Relaxed structures from a DFT study of these cases:
- MoCl5 adsorbed on a full inhibitor layer of trimethoxy(phenyl)silane (bound by SiPh(OMe)3 + H* → SiC8H11O2* + CH4O; 2.1 per nm²) on amorphous SiO2 with 4.1 OH per nm²
- the reaction O-H* + MoCl5 → O-MoCl4* + HCl at a full inhibitor layer of trimethoxy(phenyl)silane (bound by SiPh(OMe)3 + H* → SiC8H11O2* + CH4O; 2.1 per nm²) on amorphous SiO2 with 4.1 OH per nm²
- the reaction O-[C8H11O2Si]* + MoCl5 → O-MoCl4* + [C8H11O2Si]Cl at a full inhibitor layer of trimethoxy(phenyl)silane (bound by SiPh(OMe)3 + H* → SiC8H11O2* + CH4O; 2.1 per nm²) on amorphous SiO2 with 4.1 OH per nm²
- MoCl5 adsorbed on a full inhibitor layer of trimethoxy(phenyl)silane (bound by SiPh(OMe)3 + H* → SiC8H11O2* + CH4O; 2.1 per nm²), less one molecule per cell, on amorphous SiO2 with 4.1 OH per nm²
- the reaction O-H* + MoCl5 → O-MoCl4* + HCl at a full inhibitor layer of trimethoxy(phenyl)silane (bound by SiPh(OMe)3 + H* → SiC8H11O2* + CH4O; 2.1 per nm²), less one molecule per cell, on amorphous SiO2 with 4.1 OH per nm²
- the reaction O-[C8H11O2Si]* + MoCl5 → O-MoCl4* + [C8H11O2Si]Cl at a full inhibitor layer of trimethoxy(phenyl)silane (bound by SiPh(OMe)3 + H* → SiC8H11O2* + CH4O; 2.1 per nm²), less one molecule per cell, on amorphous SiO2 with 4.1 OH per nm²

They can include metastable forms and reference structures, such as a clean host or a free molecule. Learned potentials proposed many of the starting structures, and made any amorphous part.

A slab (C16Cl5H32MoO64Si31, net moment 1 μB), relaxed in r2SCAN+rVV10 with the first 34 atoms held:
149
Lattice="12.0481 0 0 -0.1842 12.0409 0 0 0 27.5" pbc="T T F"
H 6.495 8.504 6
H 1.397 2.37 6.221
H 5.891 4.253 6.189
H 11.44 11.547 6.235
O 0.269 11.591 6.618
O 0.771 2.226 6.933
O 8.161 3.645 7.092
H 10.633 4.226 7.212
Si 6.606 3.958 7.436
Si 6.571 8.685 7.449
Si 0.771 0.764 7.654
O 7.192 10.182 7.743
H 2.94 4.14 7.884
Si 9.444 3.98 8.027
O 5.941 2.668 8.148
O 7.549 7.546 8.092
O 5.076 8.57 8.086
O 2.237 0.405 8.21
O 6.488 5.182 8.481
O 9.145 0.083 8.704
O 11.695 0.874 8.784
O 9.067 5.368 8.81
O 3.884 10.753 8.875
O 9.703 2.679 8.951
Si 7.654 6.183 8.968
Si 7.948 10.878 9
Si 3.326 0.06 9.347
Si 10.2 1.178 9.301
Si 4.285 9.267 9.312
O 8.806 9.659 9.647
O 2.968 8.441 9.835
O 6.863 11.426 10.101
O 5.329 9.28 10.562
O 2.308 11.819 10.685
Si 3.011 4.296 9.329
O 3.01 5.891 9.466
O 4.47 1.164 9.658
Si 5.361 2.514 9.666
O 4.378 3.744 9.992
O 1.795 3.596 10.145
O 7.322 6.451 10.524
Si 2.85 7.024 10.574
O 6.521 2.615 10.807
O 10.342 1.1 10.901
Si 9.192 9.485 11.217
O 1.402 6.801 11.273
O 11.717 3.274 11.54
O 10.663 10.049 11.484
O 4.134 7.029 11.578
Si 1.281 3.315 11.657
O 9.024 7.972 11.73
Si 7.092 11.491 11.706
O 9.025 3.176 11.78
Si 10.439 2.364 11.922
Si 4.981 8.389 11.921
O 7.972 0.852 12.036
Si 7.601 2.421 12.004
Si 7.69 7.076 11.962
Si 2.009 0.298 12.134
O 8.146 10.342 12.11
O 1.969 1.936 12.212
O 0.321 11.837 12.354
O 6.421 7.947 12.512
O 1.667 4.586 12.627
Si 1.15 6.138 12.736
O 5.844 11.354 12.724
Si 11.427 10.615 12.789
O 3.998 9.255 12.863
O 8.039 5.947 13.046
H 5.625 4.886 13.241
H 3.855 4.859 13.294
O 11.69 6.152 13.336
O 0.267 9.359 13.281
O 2.762 11.623 13.25
O 10.72 1.822 13.4
O 7.07 2.722 13.506
O 1.925 7.185 13.723
C 4.755 4.844 13.899
Si 3.37 10.28 13.949
O 10.379 11.231 13.884
H 7.898 10.211 14.245
Si 1.146 8.495 14.335
Si 5.943 11.285 14.379
Si 10.314 0.705 14.487
H 4.784 3.909 14.468
Si 8.52 5.821 14.591
O 8.758 0.991 14.828
H 3.333 1.761 14.774
O 4.725 5.974 14.77
O 7.144 10.313 14.837
Si 7.377 1.837 14.86
O 9.131 4.354 14.851
Si 11.304 6.534 14.892
O 9.728 6.871 14.901
O 2.268 9.52 14.869
O 4.549 10.715 14.944
O 6.202 0.74 14.976
H 1.819 3.692 14.99
O 0.069 7.875 15.376
H 8.683 3.833 15.543
O 7.304 6.189 15.574
C 2.797 1.926 15.701
O 11.239 0.953 15.782
C 1.943 3.015 15.829
O 11.752 5.326 15.848
Si 5.747 6.113 16.021
O 7.416 2.786 16.166
H 11.557 0.201 16.292
H 6.705 3.428 16.41
H 3.638 0.196 16.662
C 2.968 1.043 16.763
O 5.72 4.703 16.901
C 1.245 3.248 17.021
H 3.148 7.116 17.001
C 5.26 7.594 16.987
H 7.252 8.403 17.119
Cl 9.221 10.51 17.141
H 10.284 2.81 17.288
H 3.665 4.674 17.295
Si 0.223 4.766 17.279
C 3.917 7.809 17.329
C 6.213 8.53 17.406
Cl 0.275 10.494 17.499
C 4.612 4.387 17.756
H 4.603 3.31 17.918
H 9.089 3.998 17.865
C 2.279 1.256 17.953
O 1.094 5.969 17.96
C 1.426 2.347 18.079
C 10.031 3.497 18.1
C 3.546 8.913 18.085
Cl 10.022 7.434 18.221
C 5.842 9.641 18.151
O 11.047 4.475 18.313
H 2.506 9.059 18.347
C 4.509 9.827 18.499
H 6.591 10.364 18.453
Mo 10.63 9.494 18.639
H 4.726 4.905 18.71
H 2.406 0.57 18.783
H 0.887 2.495 19.01
H 9.9 2.922 19.018
H 4.219 10.69 19.088
C 1.589 5.849 19.291
H 2.104 4.893 19.439
H 2.297 6.66 19.462
H 0.772 5.925 20.012
Cl 0.17 8.995 20.239
Cl 9.463 10.523 20.264

A slab (C16H32O64Si31), relaxed in r2SCAN+rVV10 with the first 34 atoms held:
143
Lattice="12.0481 0 0 -0.1842 12.0409 0 0 0 30" pbc="T T F"
H 6.495 8.504 6
H 1.397 2.37 6.221
H 5.891 4.253 6.189
H 11.44 11.547 6.235
O 0.269 11.591 6.618
O 0.771 2.226 6.933
O 8.161 3.645 7.092
H 10.633 4.226 7.212
Si 6.606 3.958 7.436
Si 6.571 8.685 7.449
Si 0.771 0.764 7.654
O 7.192 10.182 7.744
H 2.94 4.14 7.884
Si 9.444 3.98 8.027
O 5.941 2.668 8.148
O 7.549 7.546 8.092
O 5.076 8.57 8.086
O 2.237 0.405 8.21
O 6.488 5.182 8.481
O 9.145 0.083 8.704
O 11.695 0.874 8.784
O 9.067 5.368 8.81
O 3.884 10.753 8.875
O 9.703 2.679 8.951
Si 7.654 6.183 8.968
Si 7.948 10.878 9.001
Si 3.326 0.06 9.346
Si 10.2 1.178 9.301
Si 4.285 9.267 9.312
O 8.806 9.659 9.647
O 2.968 8.441 9.835
O 6.863 11.426 10.101
O 5.329 9.28 10.562
O 2.308 11.819 10.685
Si 3.02 4.3 9.331
O 3.033 5.895 9.467
O 4.47 1.163 9.659
Si 5.368 2.51 9.671
O 4.384 3.741 9.996
O 1.802 3.619 10.158
O 7.315 6.456 10.52
Si 2.858 7.025 10.575
O 6.52 2.604 10.822
O 10.343 1.093 10.9
Si 9.193 9.476 11.211
O 1.408 6.798 11.268
O 10.673 10.03 11.444
O 11.709 3.278 11.53
O 4.132 7.038 11.591
Si 1.271 3.327 11.661
O 9.024 7.965 11.734
Si 7.098 11.486 11.708
O 9.028 3.167 11.775
Si 10.441 2.358 11.921
Si 4.982 8.398 11.927
Si 7.606 2.414 12.021
Si 7.687 7.071 11.96
Si 2.003 0.304 12.129
O 7.976 0.845 12.053
O 8.15 10.333 12.103
O 1.956 1.944 12.215
O 0.314 11.843 12.343
O 6.42 7.941 12.519
O 1.631 4.591 12.652
Si 1.135 6.152 12.731
O 5.854 11.341 12.729
Si 11.417 10.613 12.752
O 4 9.269 12.867
O 8.036 5.923 13.025
H 5.608 4.87 13.206
O 0.276 9.368 13.24
H 3.839 4.804 13.298
O 11.662 6.207 13.305
O 2.754 11.647 13.258
O 10.747 1.811 13.396
O 7.105 2.732 13.527
O 1.91 7.189 13.73
O 10.325 11.205 13.81
C 4.754 4.791 13.881
Si 3.378 10.305 13.949
Si 1.14 8.521 14.312
H 7.922 10.228 14.295
H 4.822 3.841 14.422
Si 5.962 11.3 14.387
Si 10.341 0.667 14.467
Si 8.541 5.74 14.553
O 9.219 4.281 14.668
O 4.723 5.898 14.782
O 8.811 1.002 14.873
Si 7.431 1.862 14.894
H 2.218 2.309 14.884
Si 11.276 6.585 14.859
O 9.69 6.846 14.931
O 2.263 9.538 14.856
O 7.151 10.32 14.864
O 4.556 10.743 14.944
O 6.249 0.755 14.963
H 2.324 4.011 15.37
O 0.044 7.919 15.351
H 9.421 3.962 15.566
O 7.317 5.998 15.558
O 11.343 0.689 15.724
C 2.073 3.003 15.711
O 11.789 5.405 15.822
H 11.863 1.505 15.868
Si 5.766 6.03 16.018
O 0.701 2.927 16.122
O 7.426 2.75 16.228
H 2.725 2.724 16.541
H 6.736 3.406 16.454
H 3.213 7.307 16.689
Si 11.943 4.167 16.831
C 5.34 7.567 16.928
O 5.673 4.671 16.962
O 10.435 3.608 17.1
C 3.999 7.928 17.111
H 7.379 8.167 17.281
C 6.334 8.407 17.443
H 3.685 4.787 17.609
C 3.66 9.086 17.796
H 10.577 1.71 17.948
H 0.687 6.813 17.918
H 2.618 9.367 17.901
C 4.675 4.495 17.967
H 9.007 2.528 18.074
C 10.084 2.668 18.126
C 5.997 9.568 18.125
H 4.655 3.439 18.24
C 0.821 4.703 18.334
C 4.66 9.905 18.305
H 6.778 10.222 18.496
C 1.065 6.056 18.598
H 4.918 5.091 18.849
H 4.398 10.821 18.823
H 1.182 2.69 19.027
H 10.365 3.062 19.106
C 1.341 3.747 19.218
C 1.804 6.442 19.709
H 2.001 7.492 19.89
C 2.073 4.131 20.334
C 2.305 5.481 20.579
H 2.468 3.381 21.009
H 2.884 5.783 21.444

A slab (C16Cl5H32MoO64Si31, net moment 1 μB), relaxed in r2SCAN+rVV10 with the first 34 atoms held:
149
Lattice="12.0481 0 0 -0.1842 12.0409 0 0 0 27.5" pbc="T T F"
H 6.495 8.504 6
H 1.397 2.37 6.221
H 5.891 4.253 6.189
H 11.44 11.547 6.235
O 0.269 11.591 6.618
O 0.771 2.226 6.933
O 8.161 3.645 7.092
H 10.633 4.226 7.212
Si 6.606 3.958 7.436
Si 6.571 8.685 7.449
Si 0.771 0.764 7.654
O 7.192 10.182 7.743
H 2.94 4.14 7.884
Si 9.444 3.98 8.027
O 5.941 2.668 8.148
O 7.549 7.546 8.092
O 5.076 8.57 8.086
O 2.237 0.405 8.21
O 6.488 5.182 8.481
O 9.145 0.083 8.704
O 11.695 0.874 8.784
O 9.067 5.368 8.81
O 3.884 10.753 8.875
O 9.703 2.679 8.951
Si 7.654 6.183 8.968
Si 7.948 10.878 9
Si 3.326 0.06 9.347
Si 10.2 1.178 9.301
Si 4.285 9.267 9.312
O 8.806 9.659 9.647
O 2.968 8.441 9.835
O 6.863 11.426 10.101
O 5.329 9.28 10.562
O 2.308 11.819 10.685
Si 3.012 4.296 9.326
O 3.034 5.889 9.458
O 4.469 1.161 9.658
Si 5.358 2.511 9.66
O 4.37 3.735 9.997
O 1.785 3.601 10.133
O 7.328 6.444 10.527
Si 2.86 7.023 10.563
O 6.529 2.619 10.782
O 10.335 1.098 10.904
O 1.397 6.799 11.229
Si 9.19 9.478 11.216
O 11.713 3.27 11.55
O 10.674 10.028 11.472
Si 1.28 3.317 11.646
O 4.131 7.036 11.581
O 9.027 7.964 11.733
Si 7.1 11.486 11.715
O 9.02 3.177 11.773
Si 10.429 2.369 11.913
Si 4.987 8.392 11.926
Si 7.584 2.438 11.997
Si 7.697 7.065 11.969
Si 1.996 0.296 12.129
O 7.949 0.867 12.059
O 8.168 10.356 12.092
O 1.96 1.937 12.205
O 0.298 11.851 12.342
O 6.424 7.931 12.513
O 1.65 4.594 12.608
Si 1.129 6.145 12.687
O 5.864 11.325 12.745
Si 11.413 10.62 12.773
O 4.007 9.264 12.868
O 8.051 5.919 13.042
H 5.492 4.988 13.159
O 11.654 6.191 13.25
O 0.255 9.391 13.312
O 2.718 11.61 13.259
O 10.714 1.813 13.405
H 3.74 5.059 13.406
O 7.022 2.807 13.469
O 1.903 7.18 13.684
C 4.698 5.008 13.908
O 10.341 11.245 13.852
Si 3.36 10.278 13.953
Si 1.137 8.484 14.326
Si 10.158 0.687 14.397
Si 5.91 11.35 14.399
H 4.744 4.081 14.491
H 0.725 2.682 14.591
O 9.241 4.186 14.618
Si 8.575 5.66 14.551
O 4.828 6.159 14.744
O 8.671 1.075 14.811
Si 11.323 6.488 14.835
O 6.121 0.838 14.9
Si 7.288 1.953 14.852
O 2.282 9.475 14.869
O 7.159 10.455 14.887
O 4.515 10.759 14.95
O 9.738 6.731 14.977
H 2.189 3.497 15.177
O 0.059 7.833 15.349
C 1.454 2.721 15.402
H 1.962 1.758 15.48
H 9.53 3.913 15.509
O 7.382 5.878 15.599
O 11.891 5.247 15.685
O 11.027 0.809 15.825
H 7.085 10.03 15.752
Si 5.838 6.121 16.015
O 7.282 2.838 16.18
H 6.569 3.461 16.427
O 0.806 2.973 16.647
H 3.425 4.8 16.79
O 5.514 4.769 16.908
H 3.513 7.737 16.918
Si 11.938 4.273 16.986
C 5.671 7.693 16.951
O 10.405 3.719 17.206
H 7.801 7.972 17.166
Cl 1.214 11.614 17.212
C 4.417 8.235 17.257
C 6.817 8.373 17.392
Mo 11.188 0.196 17.499
C 4.224 4.596 17.51
Cl 10.547 10.038 17.679
H 11.788 7.103 17.831
H 4.143 3.566 17.853
C 4.308 9.423 17.969
Cl 9.004 0.631 18.076
H 8.571 3.671 18.099
C 6.709 9.564 18.101
C 9.525 4.171 18.248
H 9.383 5.254 18.195
H 3.329 9.836 18.181
C 0.578 5.198 18.426
H 4.111 5.27 18.361
C 5.452 10.092 18.387
H 7.603 10.084 18.426
H 2.707 0.736 18.594
C 0.345 6.575 18.56
H 5.365 11.026 18.928
H 9.934 3.908 19.225
H 1.615 3.51 19.279
Cl 3.562 1.227 19.442
Cl 11.831 1.313 19.362
C 1.394 4.567 19.374
C 0.909 7.296 19.604
H 0.727 8.362 19.683
C 1.953 5.287 20.423
C 1.714 6.652 20.538
H 2.587 4.782 21.143
H 2.159 7.215 21.349

A slab (C16Cl4H31MoO64Si31, net moment 1 μB), relaxed in r2SCAN+rVV10 with the first 34 atoms held:
147
Lattice="12.0481 0 0 -0.1842 12.0409 0 0 0 27.5" pbc="T T F"
H 6.495 8.504 6
H 1.397 2.37 6.221
H 5.891 4.253 6.189
H 11.44 11.547 6.235
O 0.269 11.591 6.618
O 0.771 2.226 6.933
O 8.161 3.645 7.092
H 10.633 4.226 7.212
Si 6.606 3.958 7.436
Si 6.571 8.685 7.449
Si 0.771 0.764 7.654
O 7.192 10.182 7.743
H 2.94 4.14 7.884
Si 9.444 3.98 8.027
O 5.941 2.668 8.148
O 7.549 7.546 8.092
O 5.076 8.57 8.086
O 2.237 0.405 8.21
O 6.488 5.182 8.481
O 9.145 0.083 8.704
O 11.695 0.874 8.784
O 9.067 5.368 8.81
O 3.884 10.753 8.875
O 9.703 2.679 8.951
Si 7.654 6.183 8.968
Si 7.948 10.878 9
Si 3.326 0.06 9.347
Si 10.2 1.178 9.301
Si 4.285 9.267 9.312
O 8.806 9.659 9.647
O 2.968 8.441 9.835
O 6.863 11.426 10.101
O 5.329 9.28 10.562
O 2.308 11.819 10.685
Si 3.013 4.296 9.326
O 3.033 5.89 9.461
O 4.469 1.161 9.658
Si 5.359 2.511 9.662
O 4.371 3.735 9.997
O 1.787 3.603 10.134
O 7.323 6.446 10.525
Si 2.859 7.024 10.566
O 6.529 2.619 10.787
O 10.335 1.098 10.904
O 1.397 6.802 11.235
Si 9.188 9.477 11.216
O 11.712 3.271 11.547
O 10.67 10.028 11.472
Si 1.279 3.319 11.646
O 4.129 7.038 11.584
O 9.023 7.962 11.732
Si 7.1 11.485 11.715
O 9.021 3.175 11.777
Si 10.431 2.367 11.915
Si 4.984 8.395 11.927
Si 7.586 2.434 12.001
Si 7.691 7.066 11.967
Si 1.996 0.298 12.128
O 7.951 0.864 12.058
O 8.165 10.354 12.093
O 1.96 1.939 12.205
O 0.298 11.853 12.332
O 6.419 7.934 12.515
O 1.648 4.595 12.611
Si 1.128 6.146 12.692
O 5.862 11.328 12.744
Si 11.419 10.619 12.769
O 4.003 9.266 12.87
O 8.036 5.917 13.038
H 5.484 4.977 13.151
O 11.652 6.193 13.251
O 0.272 9.389 13.29
O 2.717 11.614 13.259
O 10.723 1.811 13.403
H 3.732 5.014 13.414
O 7.032 2.796 13.477
O 1.903 7.177 13.694
C 4.696 4.975 13.906
O 10.36 11.24 13.861
Si 3.356 10.283 13.956
Si 1.137 8.489 14.323
Si 10.185 0.685 14.408
Si 5.913 11.343 14.397
H 4.765 4.045 14.481
Si 8.566 5.672 14.548
H 0.714 2.777 14.609
O 9.236 4.201 14.626
O 8.692 1.063 14.814
O 4.812 6.121 14.753
Si 11.306 6.507 14.83
O 6.14 0.826 14.912
Si 7.31 1.938 14.857
O 2.277 9.481 14.872
O 7.156 10.434 14.874
O 4.515 10.761 14.949
O 9.721 6.756 14.956
H 2.161 3.554 15.276
O 0.047 7.851 15.339
C 1.412 2.778 15.447
H 1.907 1.809 15.511
H 9.488 3.928 15.528
O 7.375 5.888 15.602
O 11.859 5.275 15.7
H 7.091 10.028 15.748
O 11.066 0.819 15.82
Si 5.828 6.099 16.018
O 7.308 2.825 16.185
H 6.599 3.456 16.424
O 0.72 2.996 16.676
H 3.44 4.824 16.835
O 5.529 4.738 16.91
H 3.467 7.655 16.905
Si 11.883 4.318 17.013
C 5.625 7.667 16.954
O 10.343 3.8 17.242
H 7.746 8.002 17.179
C 4.355 8.179 17.245
Cl 1.3 11.791 17.31
C 6.75 8.382 17.393
Mo 11.273 0.263 17.515
C 4.248 4.525 17.51
H 4.146 3.462 17.732
Cl 10.7 10.089 17.714
H 11.749 7.149 17.829
C 4.21 9.374 17.939
Cl 9.051 0.609 18.07
C 6.607 9.579 18.086
H 3.218 9.765 18.134
H 8.538 3.679 18.179
C 9.474 4.216 18.304
H 9.29 5.293 18.254
H 4.164 5.1 18.434
C 0.551 5.254 18.434
C 5.334 10.077 18.353
H 7.486 10.128 18.407
C 0.324 6.633 18.551
H 5.221 11.018 18.879
H 1.595 3.577 19.292
H 9.915 3.969 19.271
Cl 11.8 1.433 19.395
C 1.388 4.639 19.374
C 0.915 7.372 19.567
H 0.737 8.439 19.63
C 1.974 5.376 20.396
C 1.743 6.743 20.491
H 2.623 4.884 21.112
H 2.212 7.32 21.279

A slab (C16H32O64Si31), relaxed in r2SCAN+rVV10 with the first 34 atoms held:
143
Lattice="12.0481 0 0 -0.1842 12.0409 0 0 0 30" pbc="T T F"
H 6.495 8.504 6
H 1.397 2.37 6.221
H 5.891 4.253 6.189
H 11.44 11.547 6.235
O 0.269 11.591 6.618
O 0.771 2.226 6.933
O 8.161 3.645 7.092
H 10.633 4.226 7.212
Si 6.606 3.958 7.436
Si 6.571 8.685 7.449
Si 0.771 0.764 7.654
O 7.192 10.182 7.744
H 2.94 4.14 7.884
Si 9.444 3.98 8.027
O 5.941 2.668 8.148
O 7.549 7.546 8.092
O 5.076 8.57 8.086
O 2.237 0.405 8.21
O 6.488 5.182 8.481
O 9.145 0.083 8.704
O 11.695 0.874 8.784
O 9.067 5.368 8.81
O 3.884 10.753 8.875
O 9.703 2.679 8.951
Si 7.654 6.183 8.968
Si 7.948 10.878 9.001
Si 3.326 0.06 9.346
Si 10.2 1.178 9.301
Si 4.285 9.267 9.312
O 8.806 9.659 9.647
O 2.968 8.441 9.835
O 6.863 11.426 10.101
O 5.329 9.28 10.562
O 2.308 11.819 10.685
Si 3.002 4.296 9.335
O 2.984 5.889 9.486
O 4.47 1.166 9.661
Si 5.361 2.517 9.666
O 4.376 3.747 9.992
O 1.792 3.589 10.154
O 7.322 6.457 10.521
Si 2.842 7.031 10.59
O 6.528 2.625 10.804
O 10.358 1.096 10.901
Si 9.211 9.489 11.208
O 1.406 6.813 11.322
O 10.688 10.049 11.448
O 11.728 3.268 11.58
O 4.138 7.037 11.578
Si 1.292 3.315 11.675
O 9.043 7.975 11.719
Si 7.106 11.483 11.706
O 9.047 3.166 11.783
Si 10.456 2.343 11.942
Si 4.988 8.392 11.922
O 7.979 0.85 12.021
Si 7.618 2.419 11.991
Si 7.702 7.09 11.951
Si 2.029 0.3 12.14
O 8.171 10.345 12.106
O 1.983 1.935 12.218
O 0.35 11.82 12.381
O 6.434 7.957 12.507
O 1.697 4.584 12.638
O 5.875 11.337 12.745
Si 1.177 6.128 12.784
Si 11.442 10.594 12.769
H 5.723 4.936 12.932
O 4.008 9.26 12.865
H 3.96 4.817 13.039
O 8.058 5.956 13.028
O 0.273 9.32 13.24
O 2.811 11.651 13.246
O 10.729 1.775 13.415
O 11.736 6.111 13.438
O 7.102 2.721 13.498
C 4.879 4.83 13.614
O 1.954 7.184 13.763
Si 3.395 10.3 13.945
O 10.372 11.182 13.851
H 4.977 3.885 14.152
Si 1.161 8.511 14.325
H 7.967 10.281 14.377
Si 5.965 11.285 14.401
Si 10.32 0.638 14.491
O 4.826 5.935 14.517
H 2.725 2.73 14.622
Si 8.553 5.833 14.566
O 8.758 0.948 14.813
Si 7.402 1.823 14.842
O 9.215 4.384 14.812
O 2.265 9.556 14.844
O 9.72 6.927 14.885
O 7.162 10.328 14.902
O 6.204 0.754 14.974
Si 11.295 6.589 14.953
O 4.571 10.705 14.955
H 2.805 4.338 15.366
O 0.094 7.92 15.395
C 2.45 3.312 15.5
H 8.765 3.832 15.476
O 1.032 3.262 15.625
O 7.317 6.127 15.554
O 11.201 0.671 15.828
Si 5.727 6.035 15.86
O 7.471 2.796 16.133
O 11.642 5.49 16.072
H 11.172 1.504 16.336
H 6.734 3.425 16.334
H 2.932 2.879 16.381
H 3.071 7.084 16.541
Si 0.164 4.111 16.693
O 5.595 4.6 16.691
C 5.168 7.488 16.83
C 3.803 7.741 17.003
O 10.98 3.091 17.063
H 7.153 8.215 17.249
C 6.091 8.372 17.401
C 3.369 8.838 17.735
H 9.492 4.368 17.764
H 2.307 9.035 17.838
C 4.904 4.438 17.933
H 3.89 4.836 17.874
C 9.995 3.436 18.039
H 0.95 6.665 18.039
H 9.259 2.637 18.066
H 4.854 3.371 18.148
C 5.658 9.472 18.13
C 1.105 4.528 18.23
C 4.298 9.703 18.299
H 6.384 10.16 18.548
C 1.337 5.846 18.637
H 1.443 2.456 18.731
H 5.441 4.947 18.737
H 3.961 10.571 18.854
C 1.612 3.488 19.024
H 10.459 3.553 19.022
C 2.062 6.12 19.791
H 2.247 7.148 20.082
C 2.334 3.758 20.179
C 2.56 5.077 20.562
H 2.72 2.944 20.781
H 3.127 5.291 21.461

A slab (C16Cl5H32MoO64Si31, net moment 1 μB), relaxed in r2SCAN+rVV10 with the first 34 atoms held:
149
Lattice="12.0481 0 0 -0.1842 12.0409 0 0 0 27.5" pbc="T T F"
H 6.495 8.504 6
H 1.397 2.37 6.221
H 5.891 4.253 6.189
H 11.44 11.547 6.235
O 0.269 11.591 6.618
O 0.771 2.226 6.933
O 8.161 3.645 7.092
H 10.633 4.226 7.212
Si 6.606 3.958 7.436
Si 6.571 8.685 7.449
Si 0.771 0.764 7.654
O 7.192 10.182 7.743
H 2.94 4.14 7.884
Si 9.444 3.98 8.027
O 5.941 2.668 8.148
O 7.549 7.546 8.092
O 5.076 8.57 8.086
O 2.237 0.405 8.21
O 6.488 5.182 8.481
O 9.145 0.083 8.704
O 11.695 0.874 8.784
O 9.067 5.368 8.81
O 3.884 10.753 8.875
O 9.703 2.679 8.951
Si 7.654 6.183 8.968
Si 7.948 10.878 9
Si 3.326 0.06 9.347
Si 10.2 1.178 9.301
Si 4.285 9.267 9.312
O 8.806 9.659 9.647
O 2.968 8.441 9.835
O 6.863 11.426 10.101
O 5.329 9.28 10.562
O 2.308 11.819 10.685
Si 3.003 4.304 9.337
O 2.964 5.896 9.508
O 4.468 1.171 9.663
Si 5.363 2.523 9.67
O 4.382 3.759 9.984
O 1.802 3.594 10.164
O 7.306 6.466 10.514
Si 2.825 7.039 10.612
O 6.525 2.638 10.816
O 10.36 1.103 10.898
Si 9.207 9.475 11.207
O 1.405 6.81 11.38
O 10.705 9.993 11.421
O 11.742 3.284 11.577
O 4.124 7.051 11.6
Si 1.308 3.321 11.686
O 9.016 7.967 11.733
Si 7.119 11.499 11.703
O 9.058 3.181 11.778
Si 10.467 2.358 11.928
Si 4.982 8.408 11.927
O 7.986 0.869 12.009
Si 7.625 2.439 11.999
Si 7.675 7.076 11.955
Si 2.023 0.31 12.132
O 8.187 10.361 12.1
O 2 1.942 12.223
O 0.326 11.86 12.314
O 6.418 7.956 12.518
O 1.715 4.576 12.668
Si 11.484 10.586 12.704
O 5.887 11.361 12.743
Si 1.198 6.112 12.845
O 4.012 9.281 12.875
O 8.004 5.916 13.013
O 0.423 9.374 13.129
O 2.776 11.646 13.252
O 10.754 1.778 13.393
H 4.319 5.478 13.426
O 7.143 2.733 13.523
O 11.761 6.049 13.545
O 1.953 7.188 13.818
O 10.4 11.138 13.791
Si 3.403 10.321 13.96
Si 1.194 8.561 14.3
H 7.962 10.252 14.309
Si 10.371 0.598 14.429
H 5.229 4.282 14.364
C 4.412 5.01 14.406
Si 5.993 11.304 14.398
H 3.614 1.888 14.523
H 3.486 4.485 14.646
Si 8.509 5.83 14.55
O 8.813 0.888 14.77
O 9.309 4.451 14.807
O 9.63 7.011 14.785
Si 7.488 1.815 14.851
Si 11.203 6.733 14.918
O 2.298 9.568 14.886
O 7.179 10.318 14.866
O 6.271 0.762 14.992
O 4.587 10.75 14.95
O -0.013 8.079 15.27
O 4.64 6.024 15.381
H 8.938 3.883 15.508
O 7.282 6.075 15.538
C 3.462 1.821 15.599
O 11.319 0.621 15.718
H 3.733 0.823 15.942
O 2.076 2.076 15.867
H 11.599 1.48 16.08
H 4.108 2.556 16.092
O 7.654 2.758 16.146
O 11.479 5.833 16.312
H 6.954 3.393 16.449
Si 5.902 5.993 16.392
H 7.428 8.466 16.669
O 5.959 4.507 17.127
Si 1.643 2.589 17.342
O 0.005 2.673 17.308
C 6.658 8.484 17.43
H 1.586 11.772 17.48
Cl 2.406 4.485 17.575
C 5.779 7.403 17.558
H 10.17 2.233 17.972
Mo 11.218 6.268 18.052
H 7.22 10.434 18.123
Cl 9.236 5.047 18.204
C 11.193 2.095 18.316
Cl 1.059 7.596 18.272
C 6.541 9.599 18.251
C 2.125 0.091 18.442
H 11.404 1.031 18.429
Cl 9.995 8.116 18.374
C 5.91 4.226 18.531
C 4.778 7.467 18.537
H 4.066 6.655 18.647
C 2.23 1.47 18.681
H 6.539 3.356 18.72
H 4.883 4.002 18.822
H 6.285 5.07 19.11
C 5.55 9.641 19.224
H 2.187 10.155 19.227
H 11.328 2.607 19.266
C 4.672 8.572 19.369
C 2.276 11.215 19.428
C 2.686 1.905 19.929
Cl 11.913 5.153 19.905
H 5.453 10.511 19.863
H 2.769 2.968 20.132
H 3.896 8.604 20.125
C 2.728 11.665 20.664
C 3.028 0.987 20.915
H 2.99 10.95 21.436
H 3.379 1.334 21.879
